Relaxed structures from a DFT study of the gas-phase oxidative addition CoCp(CO) + CH3CH2I → Co(C2H5)CpI(CO)

They can include metastable forms and fragments. Learned potentials proposed many of the starting structures.

A free molecule (6 C, 1 Co, 5 H and 1 O atoms, triplet), relaxed in ωB97X-D3(BJ):
13
pbc="F F F"
Co -0.486 0.95 -0.474
C 0.153 -0.401 1.171
H 0.272 -0.113 2.215
C -1.045 -0.862 0.565
H -2.004 -1.001 1.068
C -0.776 -1.122 -0.817
H -1.477 -1.536 -1.542
C 0.605 -0.826 -1.049
H 1.132 -0.932 -1.999
C 1.174 -0.378 0.172
H 2.209 -0.07 0.321
C -0.059 2.639 -0.008
O 0.302 3.652 0.377

A free molecule (2 C, 5 H and 1 I atoms, singlet), relaxed in ωB97X-D3(BJ):
8
pbc="F F F"
C -0.599 -0.435 0.366
H -0.827 -1.284 -0.297
H -1.486 0.215 0.404
H -0.416 -0.828 1.38
C 0.621 0.328 -0.117
H 1.512 -0.309 -0.181
H 0.852 1.191 0.52
I 0.344 1.121 -2.075

A free molecule (8 C, 1 Co, 10 H, 1 I and 1 O atoms, singlet), relaxed in ωB97X-D3(BJ):
21
pbc="F F F"
Co 0.032 -0.105 0.726
C 1.62 -0.081 -0.473
H 1.889 0.984 -0.527
H 2.451 -0.585 0.038
C 1.405 -0.684 -1.856
H 2.334 -0.632 -2.451
H 0.624 -0.164 -2.434
H 1.117 -1.747 -1.805
C -1.608 0.908 1.601
H -1.729 1.03 2.676
C -0.849 1.78 0.741
H -0.327 2.682 1.055
C -0.891 1.247 -0.568
H -0.399 1.667 -1.443
C -1.596 0.008 -0.517
H -1.782 -0.66 -1.358
C -2.081 -0.166 0.828
H -2.654 -1.018 1.194
C 0.362 -1.831 0.882
O 0.591 -2.941 0.961
I 1.491 0.309 2.729

The reactants' complex (8 C, 1 Co, 10 H, 1 I and 1 O atoms, triplet), relaxed in ωB97X-D3(BJ):
21
pbc="F F F"
Co 0.64 -0.082 0.498
C 2.338 -1.115 1.463
H 3.324 -0.661 1.571
C 1.3 -1.095 2.433
H 1.339 -0.594 3.401
C 0.191 -1.82 1.908
H -0.765 -1.98 2.408
C 0.551 -2.302 0.62
H -0.08 -2.904 -0.035
C 1.884 -1.879 0.343
H 2.468 -2.127 -0.544
C -0.39 1.256 1.16
O -1.056 2.022 1.692
C -2.272 1.507 -2.003
H -2.359 1.007 -1.026
H -2.578 0.794 -2.783
H -2.973 2.358 -2.017
C -0.859 2.009 -2.237
H -0.529 2.713 -1.463
H -0.731 2.475 -3.222
I 0.557 0.419 -2.167
